Relaxed structures from a DFT study of the aqueous equilibrium [Zn(C6H5N3)(H2O)5]²⁺ ⇌ [Zn(C6H4N3)(H2O)5]⁺ + H⁺; ligand, in any protonation state: benzotriazole

They can include metastable forms and fragments. Learned potentials proposed many of the starting structures.

A dissolved species (6 C, 15 H, 3 N, 5 O and 1 Zn atoms, charge +2, singlet), relaxed in B3LYP-D4 in a continuum of water:
30
pbc="F F F"
Zn 0.624 1.213 -1.094
C -1.394 -1.036 1.977
C -1.731 -2.23 2.634
C -1.17 -3.386 2.112
C -0.307 -3.363 0.981
C 0.025 -2.183 0.336
C -0.538 -1.002 0.857
N -0.431 0.317 0.479
N -1.148 1.059 1.272
N -1.727 0.275 2.168
H -2.394 -2.242 3.5
H -1.397 -4.347 2.58
H 0.103 -4.307 0.616
H 0.686 -2.163 -0.53
O 2.313 -0.086 -0.947
O -0.219 -0.085 -2.582
O 1.658 2.15 -2.709
O 1.611 2.664 0.166
O -1.002 2.593 -1.388
H -2.334 0.685 2.879
H 2.493 -0.452 -0.066
H 3.148 0.312 -1.241
H 0.099 -1.001 -2.52
H -1.187 -0.149 -2.534
H 1.211 2.093 -3.569
H 1.852 3.092 -2.578
H 2.368 2.294 0.65
H 1.04 3.053 0.849
H -0.737 3.469 -1.715
H -1.515 2.763 -0.581

A dissolved species (6 C, 13 H, 3 N, 4 O and 1 Zn atoms, charge +2, singlet), relaxed in B3LYP-D4 in a continuum of water:
27
pbc="F F F"
Zn 0.302 -0.258 -1.799
C 0.577 0.606 2.352
C 0.053 0.77 3.645
C -1.312 0.566 3.771
C -2.13 0.216 2.661
C -1.611 0.053 1.387
C -0.224 0.254 1.246
N 0.617 0.187 0.159
N 1.837 0.471 0.526
N 1.83 0.72 1.821
H 0.686 1.042 4.49
H -1.779 0.68 4.752
H -3.2 0.072 2.824
H -2.234 -0.213 0.535
O -1.437 -1.433 -1.565
O -0.822 0.968 -2.996
O 1.991 0.936 -2.358
O 1.311 -1.908 -2.515
H 2.705 0.963 2.29
H -1.761 -1.865 -2.373
H -1.378 -2.136 -0.898
H -1.587 0.579 -3.451
H -0.339 1.482 -3.663
H 2.654 0.968 -1.646
H 2.472 0.654 -3.153
H 2.01 -1.74 -3.169
H 0.772 -2.633 -2.874

A dissolved species (6 C, 15 H, 3 N, 5 O and 1 Zn atoms, charge +2, singlet), relaxed in B3LYP-D4 in a continuum of water:
30
pbc="F F F"
Zn -0.346 -0.525 1.577
C -0.417 0.946 -2.47
C 0.2 1.351 -3.665
C 1.585 1.282 -3.682
C 2.333 0.831 -2.56
C 1.722 0.431 -1.383
C 0.316 0.494 -1.353
N -0.601 0.186 -0.375
N -1.804 0.419 -0.814
N -1.716 0.87 -2.055
H -0.379 1.698 -4.521
H 2.122 1.585 -4.584
H 3.423 0.802 -2.634
H 2.292 0.086 -0.521
O 1.037 1.044 2.048
O 1.306 -1.798 1.123
O -2.004 0.692 2.206
O -0.129 -1.195 3.598
O -1.687 -2.202 1.334
H -2.567 1.109 -2.566
H 0.664 1.76 2.588
H 1.834 0.753 2.52
H 1.355 -2.587 1.687
H 1.352 -2.126 0.21
H -2.633 0.875 1.487
H -2.536 0.318 2.927
H -0.001 -0.487 4.251
H -0.873 -1.723 3.93
H -2.531 -1.973 0.91
H -1.315 -2.915 0.789

A dissolved species (6 C, 15 H, 3 N, 5 O and 1 Zn atoms, charge +2, singlet), relaxed in B3LYP-D4 in a continuum of water:
30
pbc="F F F"
Zn -1.196 -0.677 -0.942
C 1.986 0.164 1.822
C 2.906 1.026 2.441
C 2.863 2.35 2.031
C 1.944 2.807 1.045
C 1.037 1.954 0.437
C 1.071 0.607 0.844
N 0.338 -0.491 0.461
N 0.738 -1.539 1.122
N 1.715 -1.17 1.935
H 3.608 0.67 3.196
H 3.555 3.068 2.476
H 1.959 3.862 0.764
H 0.333 2.301 -0.319
O -2.199 1.111 -0.327
O -0.327 -2.51 -1.68
O -0.181 0.49 -2.431
O -2.696 -0.988 -2.435
O -2.449 -1.73 0.467
H 2.156 -1.864 2.54
H -2.145 1.841 -0.965
H -3.145 0.998 -0.14
H -0.954 -3.124 -2.096
H 0.128 -3.033 -0.999
H -0.222 0.105 -3.322
H 0.76 0.665 -2.269
H -3.465 -0.402 -2.345
H -3.06 -1.887 -2.476
H -1.972 -2.276 1.114
H -3.089 -2.33 0.051

A dissolved species (6 C, 13 H, 3 N, 4 O and 1 Zn atoms, charge +2, singlet), relaxed in B3LYP-D4 in a continuum of water:
27
pbc="F F F"
Zn -0.921 1.414 -0.898
C 0.196 -2.327 0.839
C 1.087 -3.142 1.556
C 2.255 -2.529 1.984
C 2.535 -1.16 1.715
C 1.655 -0.357 1.008
C 0.467 -0.97 0.569
N -0.605 -0.488 -0.144
N -1.481 -1.436 -0.318
N -1.024 -2.534 0.258
H 0.868 -4.191 1.759
H 2.987 -3.113 2.546
H 3.473 -0.737 2.079
H 1.862 0.693 0.797
O -2.825 0.861 -1.514
O 0.77 1.356 -2.091
O -1.28 3.321 -1.731
O -0.802 2.358 0.933
H -2.983 -0.099 -1.489
H -1.582 -3.388 0.226
H -3.114 1.168 -2.389
H 1.513 0.817 -1.772
H 1.151 2.211 -2.351
H -1.325 3.346 -2.701
H -2.099 3.744 -1.425
H -0.298 1.906 1.631
H -0.482 3.276 0.924

A dissolved species with 12 outer waters (6 C, 39 H, 3 N, 17 O and 1 Zn atoms, charge +2, singlet), relaxed in B3LYP-D4 in a continuum of water:
66
pbc="F F F"
Zn 0.204 -0.748 -0.128
C 3.147 0.986 2.546
C 3.915 2.066 3.014
C 3.713 3.277 2.37
C 2.786 3.416 1.3
C 2.029 2.351 0.84
C 2.223 1.114 1.486
N 1.661 -0.126 1.296
N 2.18 -0.962 2.152
N 3.062 -0.327 2.905
H 4.624 1.952 3.835
H 4.282 4.153 2.69
H 2.671 4.396 0.831
H 1.319 2.461 0.023
O -0.954 0.965 0.421
O 1.416 -2.419 -0.64
O 1.134 0.383 -1.747
O -1.297 -1.242 -1.568
O -0.838 -1.963 1.354
H 3.577 -0.847 3.653
H -1.666 1.179 -0.2
H -1.393 0.811 1.292
H 1.464 -2.838 -1.537
H 1.405 -3.133 0.025
H 0.979 -0.107 -2.599
H 2.095 0.477 -1.656
H -1.739 -0.434 -1.953
H -2.021 -1.766 -1.148
H -0.267 -2.716 1.637
H -1.664 -2.341 0.968
O 4.431 -1.659 4.896
H 5.017 -2.362 4.575
H 3.853 -2.097 5.541
O -2.389 0.912 -2.737
H -3.156 1.205 -2.192
H -1.707 1.613 -2.603
O -4.315 -0.215 1.033
H -3.631 -0.027 1.708
H -4.26 0.532 0.393
O 1.244 -3.624 1.897
H 1.728 -2.819 2.191
H 1.409 -4.31 2.56
O -1.508 0.293 -5.302
H -2.01 0.513 -4.485
H -2.121 -0.225 -5.846
O -2.067 0.063 2.726
H -1.569 -0.763 2.531
H -1.843 0.322 3.632
O -3.155 -2.424 0.015
H -3.761 -3.172 -0.088
H -3.69 -1.655 0.357
O -0.349 2.685 -2.19
H 0.288 1.956 -2.005
H 0.04 3.205 -2.909
O 1.727 -3.411 -3.153
H 1.234 -4.219 -3.364
H 1.252 -2.69 -3.623
O -2.265 3.765 -0.465
H -1.524 3.426 -1.017
H -1.918 3.769 0.44
O 0.303 -1.168 -3.812
H -0.354 -1.441 -3.136
H -0.24 -0.691 -4.484
O -4.169 1.845 -0.846
H -3.549 2.592 -0.638
H -5.019 2.259 -1.058

A dissolved species (6 C, 14 H, 3 N, 5 O and 1 Zn atoms, charge +1, singlet), relaxed in B3LYP-D4 in a continuum of water:
29
pbc="F F F"
Zn 0.835 -1.535 1.118
C -0.697 1.105 -1.682
C -1.01 1.644 -2.95
C -1.687 2.851 -2.971
C -2.056 3.527 -1.77
C -1.758 3.01 -0.52
C -1.067 1.779 -0.484
N -0.629 1.017 0.556
N -0.041 -0.033 0.005
N -0.051 -0.036 -1.318
H -0.727 1.128 -3.87
H -1.948 3.306 -3.929
H -2.589 4.478 -1.846
H -2.042 3.528 0.399
O 2.773 -0.566 1.211
O -0.928 -2.783 1.27
O 0.111 -0.39 2.821
O 1.809 -3.048 2.207
O 1.203 -2.45 -0.821
H -0.268 0.385 2.339
H 2.137 -2.576 -1.053
H -1.647 -2.364 1.77
H 3.504 -1.09 0.846
H 1.203 -3.675 2.635
H 0.806 -0.031 3.395
H 2.404 -2.738 2.909
H 0.874 -1.724 -1.404
H 2.802 0.279 0.732
H -1.314 -2.998 0.404

A dissolved species (6 C, 12 H, 3 N, 4 O and 1 Zn atoms, charge +1, singlet), relaxed in B3LYP-D4 in a continuum of water:
26
pbc="F F F"
Zn 0.361 -2.111 -0.487
C 0.324 1.936 0.112
C 0.773 3.277 0.089
C -0.066 4.227 0.644
C -1.327 3.88 1.214
C -1.78 2.573 1.243
C -0.935 1.589 0.68
N -1.078 0.244 0.553
N 0.025 -0.172 -0.052
N 0.893 0.787 -0.339
H 1.738 3.543 -0.346
H 0.24 5.277 0.649
H -1.947 4.674 1.637
H -2.745 2.307 1.679
O -0.112 -2.986 -2.273
O -1.617 -2.455 0.283
O 2.288 -1.452 -1.182
O 1.218 -3.431 0.82
H -0.774 -3.697 -2.234
H 0.629 -3.337 -2.795
H -1.681 -3.047 1.05
H -1.834 -1.551 0.615
H 2.486 -1.613 -2.119
H 2.183 -0.475 -1.088
H 2.07 -3.809 0.546
H 0.667 -4.182 1.1

A dissolved species (6 C, 10 H, 3 N, 3 O and 1 Zn atoms, charge +1, singlet), relaxed in B3LYP-D4 in a continuum of water:
23
pbc="F F F"
Zn 0.688 -0.612 -1.975
C -1.152 0.421 1.676
C -1.113 0.93 2.984
C 0.131 1.348 3.432
C 1.296 1.267 2.619
C 1.255 0.765 1.328
C -0.002 0.338 0.865
N -0.407 -0.202 -0.334
N -1.688 -0.444 -0.304
N -2.144 -0.08 0.881
H -2.009 0.99 3.604
H 0.224 1.753 4.442
H 2.246 1.613 3.029
H 2.143 0.698 0.698
O 2.531 -0.232 -2.05
O -0.435 0.312 -3.456
O 0.23 -2.606 -2.314
H -0.717 -2.818 -2.382
H 2.907 -0.513 -2.897
H -0.114 0.189 -4.365
H -3.136 -0.196 1.094
H 0.643 -3 -3.101
H -1.378 0.079 -3.476

A dissolved species (6 C, 14 H, 3 N, 5 O and 1 Zn atoms, charge +1, singlet), relaxed in B3LYP-D4 in a continuum of water:
29
pbc="F F F"
Zn -1.376 -0.86 1.206
C 1.862 0.915 -0.677
C 3.167 1.429 -0.849
C 3.464 1.992 -2.079
C 2.501 2.056 -3.129
C 1.219 1.557 -2.975
C 0.901 0.979 -1.726
N -0.243 0.41 -1.256
N 0.028 0.037 -0.016
N 1.259 0.31 0.383
H 3.905 1.38 -0.046
H 4.461 2.402 -2.257
H 2.791 2.512 -4.079
H 0.482 1.606 -3.78
O -2.706 -0.585 -0.494
O -2.139 1.008 1.986
O -2.82 -1.843 2.389
O 0.199 -0.78 2.699
O -0.84 -2.886 0.647
H -2.058 -0.205 -1.137
H -3.024 -1.41 -0.894
H -3.084 1.152 1.819
H -2.029 1.118 2.944
H -3.21 -1.287 3.084
H -2.505 -2.642 2.842
H 0.511 -1.647 3.004
H 0.928 -0.408 2.146
H -1.553 -3.383 0.212
H -0.092 -2.928 0.03

A dissolved species (6 C, 10 H, 3 N, 3 O and 1 Zn atoms, charge +1, singlet), relaxed in B3LYP-D4 in a continuum of water:
23
pbc="F F F"
Zn 0.332 -1.226 -1.589
C -1.31 0.753 1.68
C -1.305 1.669 2.752
C -0.146 2.406 2.947
C 0.99 2.248 2.103
C 0.998 1.352 1.045
C -0.177 0.602 0.846
N -0.524 -0.349 -0.067
N -1.785 -0.746 0.2
N -2.276 -0.111 1.229
H -2.178 1.789 3.398
H -0.097 3.127 3.766
H 1.878 2.853 2.301
H 1.869 1.229 0.398
O -1.243 -2.515 -1.89
O 2.055 -2.237 -1.361
O 0.781 -0.213 -3.266
H -1.907 -2.155 -1.256
H -1.662 -2.516 -2.767
H 2.071 -2.919 -0.667
H 2.43 -2.652 -2.157
H 1.133 -0.731 -4.01
H 0.073 0.344 -3.634

A dissolved species (6 C, 12 H, 3 N, 4 O and 1 Zn atoms, charge +1, singlet), relaxed in B3LYP-D4 in a continuum of water:
26
pbc="F F F"
Zn -0.55 -1.474 1.308
C 0.641 1.044 -1.924
C 0.752 2.29 -2.561
C 0.214 3.368 -1.874
C -0.412 3.221 -0.606
C -0.518 1.991 0.022
C 0.028 0.889 -0.664
N 0.097 -0.449 -0.352
N 0.691 -1.095 -1.315
N 1.021 -0.226 -2.255
H 1.23 2.397 -3.535
H 0.27 4.364 -2.32
H -0.82 4.108 -0.117
H -0.997 1.871 0.993
O 1.091 -2.639 1.923
O -2.228 -1.46 2.213
O -0.939 -3.261 0.02
O 0.264 0.082 2.634
H 1.161 0.384 2.416
H 1.442 -2.424 2.802
H -2.827 -2.12 1.838
H -1.877 -3.346 -0.214
H 1.499 -0.553 -3.096
H -0.473 -3.182 -0.83
H 0.304 -0.18 3.568
H 0.936 -3.598 1.926

A dissolved species (6 C, 14 H, 3 N, 5 O and 1 Zn atoms, charge +1, singlet), relaxed in B3LYP-D4 in a continuum of water:
29
pbc="F F F"
Zn 1.17 1.204 -0.546
C -1.246 -2.178 0.8
C -2.439 -2.756 1.265
C -3.498 -1.883 1.457
C -3.385 -0.488 1.2
C -2.207 0.081 0.743
C -1.123 -0.795 0.544
N 0.162 -0.581 0.107
N 0.802 -1.712 0.082
N -0.013 -2.674 0.489
H -2.521 -3.826 1.459
H -4.453 -2.274 1.817
H -4.256 0.148 1.372
H -2.109 1.148 0.546
O -0.128 2.583 -0.067
O 2.754 -0.192 -1.2
O 0.424 0.882 -2.613
O 2.324 1.284 1.351
O 2.663 2.635 -1.397
H 2.756 2.534 -2.358
H 2.506 -1.059 -0.825
H 1.992 2.003 1.912
H 0.495 -0.042 -2.902
H 0.251 3.457 -0.229
H 2.389 3.558 -1.271
H 0.323 -3.637 0.535
H -0.522 1.09 -2.671
H 3.625 0.013 -0.826
H 3.267 1.479 1.228

A dissolved species with 12 outer waters (6 C, 38 H, 3 N, 17 O and 1 Zn atoms, charge +1, singlet), relaxed in B3LYP-D4 in a continuum of water:
65
pbc="F F F"
Zn 0.409 -0.611 -0.013
C -1.161 1.958 -3.017
C -1.593 2.364 -4.297
C -2.069 3.66 -4.411
C -2.121 4.544 -3.294
C -1.698 4.155 -2.033
C -1.211 2.836 -1.908
N -0.728 2.147 -0.835
N -0.407 0.938 -1.271
N -0.646 0.778 -2.566
H -1.553 1.686 -5.152
H -2.416 4.022 -5.382
H -2.506 5.555 -3.444
H -1.737 4.83 -1.177
O 2.267 0.451 0.251
O -1.414 -1.77 -0.131
O -0.299 0.116 1.814
O 1.427 -2.194 1.201
O 1.086 -1.832 -1.632
H -1.033 0.768 1.803
H 1.932 -2.267 -1.389
H -2.179 -1.335 0.334
H 2.869 0.365 -0.534
H 0.762 -2.805 1.591
H 0.294 0.379 2.566
H 1.943 -1.797 1.935
H 1.297 -1.346 -2.462
H 2.082 1.414 0.398
H -1.673 -1.862 -1.083
O 3.866 -0.151 -1.852
H 3.891 -1.08 -1.546
H 3.223 -0.15 -2.591
O -2.355 1.914 1.431
H -2.433 2.693 2.003
H -1.806 2.188 0.656
O -3.416 -0.694 1.341
H -3.103 -1.096 2.183
H -3.182 0.254 1.414
O 3.482 -2.733 -0.588
H 3.78 -3.647 -0.707
H 2.901 -2.735 0.205
O -0.855 -3.576 1.821
H -1.155 -3.125 0.993
H -1.012 -4.523 1.691
O -1.955 -1.715 -2.812
H -1.435 -0.877 -2.89
H -1.432 -2.377 -3.289
O -0.439 -1.042 5.391
H -1.096 -1.412 4.753
H 0 -1.816 5.775
O -2.299 -2.033 3.574
H -2.964 -2.556 4.046
H -1.807 -2.681 3.012
O 3.185 -0.584 2.609
H 3.054 -0.132 1.741
H 4.132 -0.774 2.683
O 1.178 0.699 3.988
H 1.997 0.243 3.699
H 0.688 0.051 4.548
O 1.72 -0.183 -3.748
H 0.845 0.216 -3.528
H 1.65 -0.503 -4.659
O 1.433 2.984 0.762
H 1.226 3.008 1.709
H 0.57 2.8 0.316
